Relaxed structures from a DFT study of these cases:
- tetrakis(dimethylamido)hafnium adsorbed on amorphous InGaZnO4 with 6.9 OH per nm²
- the reaction O-H* + Hf(NMe2)4 → O-Hf(NMe2)3* + HNMe2 (Hf(NMe2)4 = tetrakis(dimethylamido)hafnium) on amorphous InGaZnO4 with 6.9 OH per nm²
- the reaction Hf(NMe2)4 → Hf(NMe2)3* + NMe2* (Hf(NMe2)4 = tetrakis(dimethylamido)hafnium) on amorphous InGaZnO4 with 6.9 OH per nm²

They can include metastable forms and reference structures, such as a clean host or a free molecule. Learned potentials proposed many of the starting structures, and made any amorphous part.

A slab (C8Ga12H38HfIn12N4O55Zn12), relaxed in r2SCAN+rVV10 with the first 49 atoms held:
142
Lattice="10.829 0 0 0.3179 10.7511 0 0 0 35" pbc="T T F"
H 6.159 1.301 6.038
H 9.985 6.903 6
O 6.706 1.677 6.732
H 1.832 8.44 6.737
O 10.09 6.826 6.95
O 8.868 9.608 7.05
H 6.772 5.285 7.134
O 2.513 8.651 7.381
H 3.297 10.146 7.561
Zn 3.717 7.121 7.902
Zn 6.086 3.032 8.03
O 6.423 4.947 7.963
O 2.601 5.678 8.016
In 7.698 0.346 8.124
Zn 0.766 6.134 8.088
Ga 9.493 8.29 8.071
O 3.888 10.652 8.162
O 5.386 7.717 8.442
O 4.489 2.702 9.114
O 0.259 7.92 9.051
O 1.716 3.176 9.243
Zn 1.709 9.127 9.236
Ga 4.83 9.322 9.173
O 7.258 2.042 9.269
In 2.622 1.39 9.402
H 9.552 5.044 9.396
O 10.501 5.272 9.447
O 8.415 7.617 9.45
O 6.345 10.305 9.376
In 3.377 4.463 9.578
In 6.727 6.307 9.645
O 9.246 10.39 9.787
O 0.994 0.127 9.881
O 3.435 8.628 10.243
In 5.629 1.426 10.6
O 8.09 4.944 10.619
O 4.987 5.459 10.582
Ga 10.218 0.599 10.681
O 9.913 2.411 10.734
Zn 8.079 2.971 10.749
In 10.23 7.105 10.838
In 7.68 9.351 10.783
In 0.573 3.853 10.89
O 3.678 0.929 11.12
O 2.184 5.177 11.183
Zn 4.381 7.154 11.381
O 6.286 7.765 11.385
O 6.467 2.804 11.964
Zn 2.419 8.978 11.968
O 0.558 8.514 11.872
O 6.571 0.069 11.974
O 1.527 2.356 12.143
O 10.402 5.547 12.211
Zn 5.685 4.572 12.287
Ga 8.683 4.984 12.435
O 9.958 0.347 12.521
O 8.757 8.316 12.471
Ga 2.887 1.194 12.86
O 3.303 7.329 12.898
Ga 7.1 7.539 13.063
Ga 10.278 9.342 13.088
O 8.91 3.33 13.22
O 7.191 5.717 13.231
In 2.336 5.422 13.282
O 3.051 10.113 13.315
In 10.739 2.18 13.485
In 6.546 1.265 13.598
O 4.299 4.631 13.671
O 4.439 1.66 13.865
O 6.01 8.39 14.24
Zn 4.103 8.612 14.153
O 1.602 1.31 14.494
O 0.988 4.06 14.516
Ga 4.731 3.239 14.766
O 10.812 9.584 14.824
O 1.47 6.514 14.9
O 7.417 0.002 15.031
O 6.599 2.951 14.991
Ga 8.397 3.391 15.034
Zn 1.883 10.252 15.133
H 1.929 7.252 15.344
O 9.681 2.089 15.421
Ga 6.923 9.21 15.631
Zn 9.194 0.286 15.746
O 9.135 4.935 15.657
Ga 0.224 5.349 15.759
H 6.21 5.587 15.788
O 2.967 8.749 15.771
O 8.301 8.047 15.904
In 1.661 2.609 16.074
O 3.7 3.223 16.302
Zn 10.261 8.499 16.378
H 3.6 8.967 16.475
O 6.619 5.701 16.653
Ga 8.487 6.381 16.702
O 5.572 9.473 16.841
O 10.407 6.709 16.895
H 4.285 6.552 17.002
O 1.398 0.784 17.132
H 6.874 1.249 17.12
H 4.006 3.888 17.052
O 0.792 4.147 17.226
H 5.667 10.321 17.282
H 2.695 5.891 17.432
O 10.009 10.15 17.41
H 10.859 10.581 17.615
H 10.844 3.868 17.723
H 2.03 0.615 17.837
H 5.411 2.001 17.753
C 3.707 6.091 17.803
H 9.143 2.226 17.872
C 6.442 1.736 18.006
N 4.357 4.857 18.256
N 7.197 2.915 18.382
H 6.432 7.717 18.38
Hf 6.449 4.773 18.61
N 8.043 6.341 18.647
H 3.606 6.824 18.617
C 8.565 2.587 18.737
H 7.981 8.475 18.734
H 6.428 1.002 18.828
H 2.55 3.938 18.867
C 7.348 7.608 18.966
H 9.075 3.461 19.156
C 3.533 4.198 19.277
H 9.822 5.373 19.269
H 8.605 1.796 19.501
H 9.81 7.101 19.528
H 4.019 3.283 19.627
C 9.183 6.206 19.561
H 7.105 7.644 20.032
H 3.367 4.843 20.147
H 8.828 6.049 20.586
H 5.059 6.584 20.639
N 6.274 4.862 20.66
H 7.38 3.134 21.115
C 5.561 5.917 21.347
C 6.855 3.946 21.618
H 4.789 5.509 22.017
H 6.227 6.535 21.971
H 6.082 3.498 22.262
H 7.571 4.449 22.289

A slab (C8Ga12H38HfIn12N4O55Zn12), relaxed in r2SCAN+rVV10 with the first 49 atoms held:
142
Lattice="10.829 0 0 0.3179 10.7511 0 0 0 35" pbc="T T F"
H 6.159 1.301 6.038
H 9.985 6.903 6
O 6.706 1.677 6.732
H 1.832 8.44 6.737
O 10.09 6.826 6.95
O 8.868 9.608 7.05
H 6.772 5.285 7.134
O 2.513 8.651 7.381
H 3.297 10.146 7.561
Zn 3.717 7.121 7.902
Zn 6.086 3.032 8.03
O 6.423 4.947 7.963
O 2.601 5.678 8.016
In 7.698 0.346 8.124
Zn 0.766 6.134 8.088
Ga 9.493 8.29 8.071
O 3.888 10.652 8.162
O 5.386 7.717 8.442
O 4.489 2.702 9.114
O 0.259 7.92 9.051
O 1.716 3.176 9.243
Zn 1.709 9.127 9.236
Ga 4.83 9.322 9.173
O 7.258 2.042 9.269
In 2.622 1.39 9.402
H 9.552 5.044 9.396
O 10.501 5.272 9.447
O 8.415 7.617 9.45
O 6.345 10.305 9.376
In 3.377 4.463 9.578
In 6.727 6.307 9.645
O 9.246 10.39 9.787
O 0.994 0.127 9.881
O 3.435 8.628 10.243
In 5.629 1.426 10.6
O 8.09 4.944 10.619
O 4.987 5.459 10.582
Ga 10.218 0.599 10.681
O 9.913 2.411 10.734
Zn 8.079 2.971 10.749
In 10.23 7.105 10.838
In 7.68 9.351 10.783
In 0.573 3.853 10.89
O 3.678 0.929 11.12
O 2.184 5.177 11.183
Zn 4.381 7.154 11.381
O 6.286 7.765 11.385
O 6.467 2.804 11.964
Zn 2.419 8.978 11.968
O 0.581 8.524 11.798
O 6.602 0.099 11.976
O 10.409 5.542 12.213
O 1.51 2.361 12.29
Zn 5.665 4.584 12.317
Ga 8.678 4.998 12.429
O 8.794 8.311 12.387
O 9.992 0.328 12.544
Ga 2.915 1.233 12.82
O 3.272 7.338 12.892
Ga 10.294 9.312 13.041
Ga 7.154 7.583 13.122
O 8.878 3.301 13.158
O 7.169 5.741 13.198
In 2.258 5.423 13.284
O 2.995 10.189 13.288
In 6.497 1.314 13.593
In 10.693 2.122 13.587
O 4.21 4.618 13.656
O 4.385 1.683 13.898
Zn 4.094 8.604 14.11
O 5.978 8.637 14.07
O 0.897 4.11 14.572
H 1.044 7.553 14.61
O 11.091 9.146 14.674
O 1.425 1.278 14.849
Ga 4.627 3.27 14.81
O 1.354 6.644 14.82
Ga 8.315 3.484 14.939
O 6.517 3.027 15.001
Zn 1.908 10.164 14.984
O 7.321 0.174 15.131
O 8.27 7.997 15.214
O 9.054 5.084 15.374
O 9.592 2.233 15.481
Ga 6.952 9.275 15.507
Ga 10.945 5.512 15.688
O 3.256 8.994 15.823
H 2.85 8.2 16.19
Zn 10.065 8.629 16.177
In 1.244 2.73 16.262
O 3.486 3.213 16.302
Ga 8.357 6.496 16.343
Zn 8.496 0.97 16.461
O 10.136 6.837 16.849
H 3.608 3.966 16.892
O 6.206 9.052 17.147
H 5.255 9.221 17.108
O 0.96 4.624 17.175
O 6.904 6.2 17.33
H 1.317 9.811 17.401
O 9.501 10.033 17.394
H 6.473 7.062 17.464
H 7.641 3.77 17.644
O 0.509 1.659 17.946
H 6.104 2.019 17.918
H 9.382 3.511 17.904
H 8.768 9.692 17.932
H 0.529 4.782 18.021
N 8.194 1.795 18.236
C 8.386 3.249 18.265
H 1.275 8.29 18.321
H 1.226 1.169 18.382
C 1.588 9.353 18.36
H 2.688 9.36 18.414
H 6.587 0.455 18.6
C 6.796 1.526 18.616
H 8.266 3.647 19.281
Hf 9.843 0.621 19.361
N 0.979 10.079 19.439
H 9.858 8.283 19.518
H 6.576 1.91 19.62
H 8.094 8.133 19.68
H 10.896 3.426 19.78
C 9.002 8.564 20.135
N 8.908 10.008 20.267
C 1.435 9.568 20.716
H 6.831 10.03 20.711
C 10.694 3.195 20.828
H 1.187 8.501 20.841
H 2.526 9.66 20.825
N 10.135 1.862 20.959
H 9.12 8.079 21.116
C 7.796 10.354 21.13
H 10.016 3.966 21.223
H 7.427 0.681 21.293
H 0.815 3.285 21.375
H 0.972 10.113 21.54
H 7.897 9.873 22.115
C 9.955 1.536 22.359
H 9.573 0.522 22.476
H 9.25 2.225 22.849
H 0.077 1.606 22.909

A slab (C8Ga12H38HfIn12N4O55Zn12), relaxed in r2SCAN+rVV10 with the first 49 atoms held:
142
Lattice="10.829 0 0 0.3179 10.7511 0 0 0 35" pbc="T T F"
H 6.159 1.301 6.038
H 9.985 6.903 6
O 6.706 1.677 6.732
H 1.832 8.44 6.737
O 10.09 6.826 6.95
O 8.868 9.608 7.05
H 6.772 5.285 7.134
O 2.513 8.651 7.381
H 3.297 10.146 7.561
Zn 3.717 7.121 7.902
Zn 6.086 3.032 8.03
O 6.423 4.947 7.963
O 2.601 5.678 8.016
In 7.698 0.346 8.124
Zn 0.766 6.134 8.088
Ga 9.493 8.29 8.071
O 3.888 10.652 8.162
O 5.386 7.717 8.442
O 4.489 2.702 9.114
O 0.259 7.92 9.051
O 1.716 3.176 9.243
Zn 1.709 9.127 9.236
Ga 4.83 9.322 9.173
O 7.258 2.042 9.269
In 2.622 1.39 9.402
H 9.552 5.044 9.396
O 10.501 5.272 9.447
O 8.415 7.617 9.45
O 6.345 10.305 9.376
In 3.377 4.463 9.578
In 6.727 6.307 9.645
O 9.246 10.39 9.787
O 0.994 0.127 9.881
O 3.435 8.628 10.243
In 5.629 1.426 10.6
O 8.09 4.944 10.619
O 4.987 5.459 10.582
Ga 10.218 0.599 10.681
O 9.913 2.411 10.734
Zn 8.079 2.971 10.749
In 10.23 7.105 10.838
In 7.68 9.351 10.783
In 0.573 3.853 10.89
O 3.678 0.929 11.12
O 2.184 5.177 11.183
Zn 4.381 7.154 11.381
O 6.286 7.765 11.385
O 6.467 2.804 11.964
Zn 2.419 8.978 11.968
O 0.559 8.515 11.868
O 6.563 0.064 11.98
O 1.532 2.357 12.136
O 10.401 5.546 12.208
Zn 5.679 4.567 12.294
Ga 8.68 4.992 12.432
O 9.958 0.34 12.518
O 8.754 8.316 12.474
Ga 2.889 1.201 12.862
O 3.313 7.332 12.903
Ga 7.095 7.544 13.068
Ga 10.28 9.334 13.09
O 8.913 3.327 13.192
O 7.186 5.72 13.23
In 2.333 5.43 13.276
O 3.049 10.121 13.308
In 10.74 2.17 13.463
In 6.524 1.249 13.611
O 4.301 4.642 13.693
O 4.428 1.675 13.891
Zn 4.106 8.632 14.147
O 6.009 8.394 14.252
O 1.603 1.318 14.488
O 1.004 4.074 14.512
Ga 4.737 3.254 14.796
O 1.339 6.595 14.777
O 10.798 9.583 14.829
O 6.603 2.936 14.993
Ga 8.404 3.376 14.997
Zn 1.865 10.266 15.132
O 7.717 10.748 15.061
H 1.833 7.291 15.247
O 9.699 2.084 15.39
O 9.127 4.932 15.608
Zn 9.192 0.289 15.749
Ga 0.203 5.372 15.715
H 6.163 5.664 15.74
Ga 6.925 9.193 15.659
O 2.959 8.774 15.752
O 8.286 8.009 15.916
In 1.619 2.611 16.074
O 3.673 3.252 16.325
Zn 10.235 8.485 16.378
H 3.573 8.97 16.477
O 6.583 5.67 16.608
H 4.248 6.566 16.603
Ga 8.467 6.33 16.694
O 10.392 6.694 16.9
O 5.615 9.411 16.919
H 3.867 3.959 17.024
O 1.389 0.785 17.128
H 7.536 1.662 17.139
O 0.835 4.212 17.171
H 2.604 6.189 17.157
O 10 10.14 17.409
H 5.734 10.239 17.393
C 3.634 6.374 17.483
H 10.851 10.563 17.62
H 8.477 3.046 17.721
H 2.046 0.617 17.812
H 5.179 1.418 17.833
H 0.206 4.127 17.892
C 7.734 2.295 18.018
H 3.615 7.295 18.085
N 4.149 5.243 18.248
N 6.515 2.913 18.484
Hf 6.188 4.9 18.594
N 8.055 6.153 18.629
H 6.899 7.934 18.564
H 8.201 1.656 18.782
C 5.497 1.925 18.759
H 2.255 4.577 18.911
H 8.607 8.198 18.931
C 7.76 7.522 19.101
H 4.605 2.387 19.189
H 9.28 4.529 19.204
C 3.205 4.928 19.324
H 10.068 6.118 19.298
H 5.856 1.165 19.469
C 9.125 5.584 19.456
H 2.99 5.817 19.932
H 3.611 4.167 19.992
H 7.542 7.511 20.173
H 8.849 5.628 20.515
N 6.041 5.068 20.643
H 5.093 6.947 20.55
H 6.95 3.247 21.15
C 5.455 6.223 21.288
C 6.506 4.12 21.632
H 4.598 5.943 21.92
H 6.173 6.745 21.94
H 5.681 3.772 22.276
H 7.262 4.56 22.303

A slab (C8Ga12H38HfIn12N4O55Zn12), relaxed in r2SCAN+rVV10 with the first 49 atoms held:
142
Lattice="10.829 0 0 0.3179 10.7511 0 0 0 35" pbc="T T F"
H 6.159 1.301 6.038
H 9.985 6.903 6
O 6.706 1.677 6.732
H 1.832 8.44 6.737
O 10.09 6.826 6.95
O 8.868 9.608 7.05
H 6.772 5.285 7.134
O 2.513 8.651 7.381
H 3.297 10.146 7.561
Zn 3.717 7.121 7.902
Zn 6.086 3.032 8.03
O 6.423 4.947 7.963
O 2.601 5.678 8.016
In 7.698 0.346 8.124
Zn 0.766 6.134 8.088
Ga 9.493 8.29 8.071
O 3.888 10.652 8.162
O 5.386 7.717 8.442
O 4.489 2.702 9.114
O 0.259 7.92 9.051
O 1.716 3.176 9.243
Zn 1.709 9.127 9.236
Ga 4.83 9.322 9.173
O 7.258 2.042 9.269
In 2.622 1.39 9.402
H 9.552 5.044 9.396
O 10.501 5.272 9.447
O 8.415 7.617 9.45
O 6.345 10.305 9.376
In 3.377 4.463 9.578
In 6.727 6.307 9.645
O 9.246 10.39 9.787
O 0.994 0.127 9.881
O 3.435 8.628 10.243
In 5.629 1.426 10.6
O 8.09 4.944 10.619
O 4.987 5.459 10.582
Ga 10.218 0.599 10.681
O 9.913 2.411 10.734
Zn 8.079 2.971 10.749
In 10.23 7.105 10.838
In 7.68 9.351 10.783
In 0.573 3.853 10.89
O 3.678 0.929 11.12
O 2.184 5.177 11.183
Zn 4.381 7.154 11.381
O 6.286 7.765 11.385
O 6.467 2.804 11.964
Zn 2.419 8.978 11.968
O 0.567 8.505 11.876
O 6.574 0.066 11.98
O 1.531 2.362 12.137
O 10.398 5.55 12.214
Zn 5.666 4.556 12.296
Ga 8.675 4.989 12.433
O 8.761 8.331 12.446
O 9.974 0.355 12.525
Ga 2.894 1.206 12.858
O 3.317 7.324 12.92
Ga 7.115 7.55 13.082
Ga 10.281 9.349 13.071
O 8.921 3.33 13.202
O 7.184 5.726 13.232
In 2.325 5.409 13.269
O 3.031 10.118 13.321
In 10.763 2.199 13.501
In 6.526 1.264 13.6
O 4.238 4.533 13.605
O 4.445 1.621 13.872
Zn 4.106 8.658 14.127
O 6.007 8.45 14.255
O 1.626 1.349 14.49
O 1.005 4.059 14.521
Ga 4.68 3.211 14.813
O 10.835 9.606 14.81
O 1.372 6.563 14.853
O 6.587 2.952 14.977
Ga 8.376 3.342 14.998
O 7.423 0.02 15.068
Zn 1.879 10.318 15.157
H 1.859 7.298 15.271
O 9.675 2.085 15.413
O 8.432 7.892 15.432
O 9.137 4.891 15.61
Ga 7.091 9.158 15.575
H 3.864 6.184 15.676
O 2.922 8.756 15.747
Zn 9.23 0.298 15.76
Ga 0.263 5.304 15.763
H 5.531 5.601 15.779
In 1.831 2.621 16.097
C 4.759 6.168 16.301
Zn 10.343 8.432 16.255
O 3.761 3.246 16.357
H 5.113 7.184 16.447
Ga 8.587 6.393 16.475
H 3.375 8.829 16.592
O 10.376 6.673 16.955
O 1.384 0.761 17.083
H 7.586 1.661 17.237
O 1 4.254 17.203
O 6.32 8.943 17.239
H 4.004 4.647 17.341
O 9.869 9.996 17.369
N 4.45 5.557 17.607
O 7.231 6.373 17.725
H 6.873 7.299 17.732
H 10.657 10.418 17.741
H 1.974 0.571 17.82
H 2.566 6.541 17.772
H 6.612 9.634 17.843
H 5.995 2.086 17.856
H 9.527 2.985 17.91
H 0.391 4.152 17.94
C 7.059 2.08 18.104
C 3.492 6.407 18.341
N 7.527 3.424 18.411
H 3.95 7.384 18.52
C 8.939 3.416 18.735
H 2.872 3.809 18.815
H 7.231 1.393 18.949
H 9.297 4.435 18.929
Hf 6.19 4.878 18.949
H 3.339 2.187 19.327
H 3.251 5.954 19.302
H 9.15 2.812 19.633
C 3.377 3.255 19.604
N 4.735 3.695 19.788
H 8.591 6.601 19.832
H 2.788 3.364 20.528
N 6.714 5.983 20.581
H 5.332 1.858 20.669
C 7.975 6.689 20.728
C 5.352 2.939 20.871
H 7.814 7.762 20.913
H 6.402 3.224 21.014
H 8.554 6.298 21.577
H 4.967 5.599 21.683
H 4.84 3.111 21.83
C 5.925 6.107 21.792
H 5.727 7.164 22.026
H 6.445 5.678 22.663

A slab (C8Ga12H38HfIn12N4O55Zn12), relaxed in r2SCAN+rVV10 with the first 49 atoms held:
142
Lattice="10.829 0 0 0.3179 10.7511 0 0 0 35" pbc="T T F"
H 6.159 1.301 6.038
H 9.985 6.903 6
O 6.706 1.677 6.732
H 1.832 8.44 6.737
O 10.09 6.826 6.95
O 8.868 9.608 7.05
H 6.772 5.285 7.134
O 2.513 8.651 7.381
H 3.297 10.146 7.561
Zn 3.717 7.121 7.902
Zn 6.086 3.032 8.03
O 6.423 4.947 7.963
O 2.601 5.678 8.016
In 7.698 0.346 8.124
Zn 0.766 6.134 8.088
Ga 9.493 8.29 8.071
O 3.888 10.652 8.162
O 5.386 7.717 8.442
O 4.489 2.702 9.114
O 0.259 7.92 9.051
O 1.716 3.176 9.243
Zn 1.709 9.127 9.236
Ga 4.83 9.322 9.173
O 7.258 2.042 9.269
In 2.622 1.39 9.402
H 9.552 5.044 9.396
O 10.501 5.272 9.447
O 8.415 7.617 9.45
O 6.345 10.305 9.376
In 3.377 4.463 9.578
In 6.727 6.307 9.645
O 9.246 10.39 9.787
O 0.994 0.127 9.881
O 3.435 8.628 10.243
In 5.629 1.426 10.6
O 8.09 4.944 10.619
O 4.987 5.459 10.582
Ga 10.218 0.599 10.681
O 9.913 2.411 10.734
Zn 8.079 2.971 10.749
In 10.23 7.105 10.838
In 7.68 9.351 10.783
In 0.573 3.853 10.89
O 3.678 0.929 11.12
O 2.184 5.177 11.183
Zn 4.381 7.154 11.381
O 6.286 7.765 11.385
O 6.467 2.804 11.964
Zn 2.419 8.978 11.968
O 0.582 8.523 11.793
O 6.599 0.092 11.981
O 10.411 5.549 12.215
O 1.51 2.359 12.259
Zn 5.673 4.584 12.305
Ga 8.679 5.006 12.427
O 8.787 8.314 12.389
O 9.988 0.328 12.539
Ga 2.905 1.23 12.833
O 3.281 7.342 12.902
Ga 10.291 9.314 13.027
O 8.886 3.305 13.131
Ga 7.143 7.584 13.129
O 7.168 5.742 13.199
In 2.271 5.429 13.278
O 3.005 10.176 13.288
In 6.501 1.293 13.601
In 10.7 2.125 13.565
O 4.222 4.624 13.648
O 4.394 1.681 13.893
O 5.961 8.614 14.112
Zn 4.066 8.607 14.154
O 0.92 4.102 14.559
H 1.054 7.546 14.603
O 11.092 9.156 14.658
O 1.489 1.301 14.766
Ga 4.657 3.274 14.788
O 1.348 6.634 14.814
Ga 8.323 3.45 14.912
O 6.53 3.007 14.996
Zn 1.89 10.188 14.98
O 7.323 0.157 15.159
O 8.269 7.958 15.192
O 9.578 2.182 15.429
O 9.066 5.044 15.359
Ga 6.969 9.25 15.521
Ga 10.951 5.484 15.679
O 3.226 9.062 15.862
Zn 10.061 8.574 16.119
In 1.355 2.731 16.22
O 3.547 3.22 16.301
Ga 8.347 6.448 16.317
H 2.841 8.295 16.3
Zn 8.548 0.93 16.473
O 10.121 6.8 16.835
H 3.682 3.964 16.9
O 0.98 4.602 17.158
O 6.414 9.009 17.235
O 6.892 6.116 17.288
H 5.533 9.366 17.393
O 9.569 9.95 17.405
H 6.488 6.977 17.486
O 0.626 1.518 17.765
H 7.762 3.679 17.77
H 1.195 0.723 17.889
H 9.517 3.414 17.861
H 8.783 9.621 17.872
H 0.57 4.766 18.013
H 0.72 8.262 18.122
H 6.252 1.92 18.173
N 8.367 1.697 18.289
C 8.56 3.151 18.314
H 2.474 8.39 18.365
H 6.807 0.35 18.792
C 7.011 1.422 18.795
C 1.49 8.602 18.816
N 1.358 10.004 19.145
Hf 10.088 0.443 19.263
H 8.542 3.537 19.342
H 9.727 8.106 19.356
H 3.448 10.171 19.471
H 0.292 3.338 19.578
H 1.42 7.954 19.708
H 6.886 1.792 19.82
H 8.014 8.212 19.805
C 2.492 10.393 19.974
C 9.038 8.482 20.114
H 2.151 0.71 20.198
N 9.178 9.915 20.302
C 0.311 3.039 20.626
N 10.601 1.705 20.782
H 2.508 9.85 20.934
H 1.358 3.091 20.967
H 9.244 7.934 21.045
H 7.229 10.158 21.095
H 10.574 3.782 21.208
C 8.279 10.364 21.349
H 8.059 0.686 21.519
C 10.699 1.287 22.169
H 10.365 0.256 22.289
H 8.488 9.851 22.3
H 0.91 1.345 22.521
H 10.096 1.925 22.832

A slab (Ga12H14In12O55Zn12), relaxed in r2SCAN+rVV10 with the first 49 atoms held:
105
Lattice="10.829 0 0 0.3179 10.7511 0 0 0 35" pbc="T T F"
H 6.159 1.301 6.038
H 9.985 6.903 6
O 6.706 1.677 6.732
H 1.832 8.44 6.737
O 10.09 6.826 6.95
O 8.868 9.608 7.05
H 6.772 5.285 7.134
O 2.513 8.651 7.381
H 3.297 10.146 7.561
Zn 3.717 7.121 7.902
Zn 6.086 3.032 8.03
O 6.423 4.947 7.963
O 2.601 5.678 8.016
In 7.698 0.346 8.124
Zn 0.766 6.134 8.088
Ga 9.493 8.29 8.071
O 3.888 10.652 8.162
O 5.386 7.717 8.442
O 4.489 2.702 9.114
O 0.259 7.92 9.051
O 1.716 3.176 9.243
Zn 1.709 9.127 9.236
Ga 4.83 9.322 9.173
O 7.258 2.042 9.269
In 2.622 1.39 9.402
H 9.552 5.044 9.396
O 10.501 5.272 9.447
O 8.415 7.617 9.45
O 6.345 10.305 9.376
In 3.377 4.463 9.578
In 6.727 6.307 9.645
O 9.246 10.39 9.787
O 0.994 0.127 9.881
O 3.435 8.628 10.243
In 5.629 1.426 10.6
O 8.09 4.944 10.619
O 4.987 5.459 10.582
Ga 10.218 0.599 10.681
O 9.913 2.411 10.734
Zn 8.079 2.971 10.749
In 10.23 7.105 10.838
In 7.68 9.351 10.783
In 0.573 3.853 10.89
O 3.678 0.929 11.12
O 2.184 5.177 11.183
Zn 4.381 7.154 11.381
O 6.286 7.765 11.385
O 6.467 2.804 11.964
Zn 2.419 8.978 11.968
O 0.566 8.505 11.875
O 6.58 0.075 11.973
O 1.537 2.36 12.136
O 10.405 5.539 12.212
Zn 5.682 4.578 12.288
Ga 8.683 4.982 12.436
O 8.769 8.316 12.443
O 9.96 0.337 12.519
Ga 2.893 1.2 12.863
O 3.297 7.324 12.901
Ga 7.118 7.548 13.079
Ga 10.283 9.33 13.089
O 8.904 3.299 13.186
O 7.188 5.721 13.214
In 2.308 5.433 13.278
O 3.044 10.117 13.318
In 10.737 2.165 13.447
In 6.532 1.258 13.601
O 4.266 4.618 13.654
O 4.436 1.663 13.887
Zn 4.105 8.615 14.14
O 6.005 8.485 14.18
O 1.599 1.319 14.484
O 0.969 4.077 14.523
Ga 4.744 3.258 14.76
O 10.83 9.596 14.821
O 1.364 6.588 14.853
O 6.602 2.946 15.003
Ga 8.402 3.366 14.994
O 7.421 0.039 15.063
Zn 1.892 10.262 15.135
H 1.883 7.276 15.314
O 9.729 2.115 15.43
O 9.123 4.951 15.515
O 8.363 7.972 15.528
Ga 6.987 9.197 15.579
Ga 0.205 5.375 15.747
Zn 9.206 0.321 15.765
O 2.973 8.738 15.761
In 1.521 2.598 16.077
O 3.639 3.209 16.28
Zn 10.247 8.465 16.308
Ga 8.468 6.391 16.493
H 3.555 8.868 16.522
H 3.714 3.986 16.845
O 10.288 6.684 16.942
O 5.84 9.118 16.992
O 1.336 0.766 17.111
O 0.969 4.303 17.184
O 9.895 10.072 17.381
O 7.039 6.003 17.493
H 6.508 6.802 17.608
H 6.087 9.719 17.7
H 10.717 10.476 17.698
H 1.964 0.625 17.827
H 0.475 4.332 18.008

A slab (Ga12H14In12O55Zn12), relaxed in r2SCAN+rVV10 with the first 49 atoms held:
105
Lattice="10.829 0 0 0.3179 10.7511 0 0 0 35" pbc="T T F"
H 6.159 1.301 6.038
H 9.985 6.903 6
O 6.706 1.677 6.732
H 1.832 8.44 6.737
O 10.09 6.826 6.95
O 8.868 9.608 7.05
H 6.772 5.285 7.134
O 2.513 8.651 7.381
H 3.297 10.146 7.561
Zn 3.717 7.121 7.902
Zn 6.086 3.032 8.03
O 6.423 4.947 7.963
O 2.601 5.678 8.016
In 7.698 0.346 8.124
Zn 0.766 6.134 8.088
Ga 9.493 8.29 8.071
O 3.888 10.652 8.162
O 5.386 7.717 8.442
O 4.489 2.702 9.114
O 0.259 7.92 9.051
O 1.716 3.176 9.243
Zn 1.709 9.127 9.236
Ga 4.83 9.322 9.173
O 7.258 2.042 9.269
In 2.622 1.39 9.402
H 9.552 5.044 9.396
O 10.501 5.272 9.447
O 8.415 7.617 9.45
O 6.345 10.305 9.376
In 3.377 4.463 9.578
In 6.727 6.307 9.645
O 9.246 10.39 9.787
O 0.994 0.127 9.881
O 3.435 8.628 10.243
In 5.629 1.426 10.6
O 8.09 4.944 10.619
O 4.987 5.459 10.582
Ga 10.218 0.599 10.681
O 9.913 2.411 10.734
Zn 8.079 2.971 10.749
In 10.23 7.105 10.838
In 7.68 9.351 10.783
In 0.573 3.853 10.89
O 3.678 0.929 11.12
O 2.184 5.177 11.183
Zn 4.381 7.154 11.381
O 6.286 7.765 11.385
O 6.467 2.804 11.964
Zn 2.419 8.978 11.968
O 0.576 8.46 11.941
O 6.586 0.082 11.953
O 1.544 2.368 12.13
O 10.396 5.535 12.216
Zn 5.682 4.582 12.286
Ga 8.673 4.978 12.436
O 8.778 8.329 12.405
O 9.987 0.333 12.524
Ga 2.892 1.192 12.864
O 3.298 7.317 12.912
Ga 7.145 7.56 13.121
Ga 10.261 9.34 13.095
O 8.902 3.276 13.159
O 7.174 5.719 13.206
In 2.321 5.418 13.269
O 3.021 10.12 13.318
In 10.752 2.163 13.438
In 6.532 1.252 13.582
O 4.263 4.599 13.655
O 4.441 1.641 13.886
O 5.985 8.568 14.147
Zn 4.08 8.625 14.155
O 1.626 1.345 14.481
O 0.986 4.093 14.52
H 1.125 7.487 14.607
Ga 4.729 3.234 14.761
O 10.857 9.537 14.844
O 1.38 6.592 14.868
O 7.534 0.03 14.952
O 6.586 2.919 15.014
Ga 8.378 3.32 14.957
O 8.33 7.842 15.192
Zn 1.904 10.297 15.2
O 9.741 2.127 15.42
O 9.092 4.91 15.446
Ga 7.087 9.204 15.486
Ga 10.977 5.372 15.694
Zn 9.267 0.363 15.839
O 3.163 8.947 15.857
In 1.494 2.618 16.083
H 2.764 8.142 16.202
Zn 10.122 8.433 16.245
O 3.62 3.195 16.279
Ga 8.375 6.359 16.332
H 3.736 3.949 16.869
O 10.18 6.67 16.867
O 1.153 0.75 16.955
O 0.924 4.343 17.157
O 6.567 9.081 17.221
O 6.938 6.079 17.343
H 5.689 9.439 17.383
O 9.548 9.93 17.353
H 6.56 6.95 17.538
H 8.67 9.81 17.742
H 1.06 0.537 17.886
H 0.43 4.393 17.981
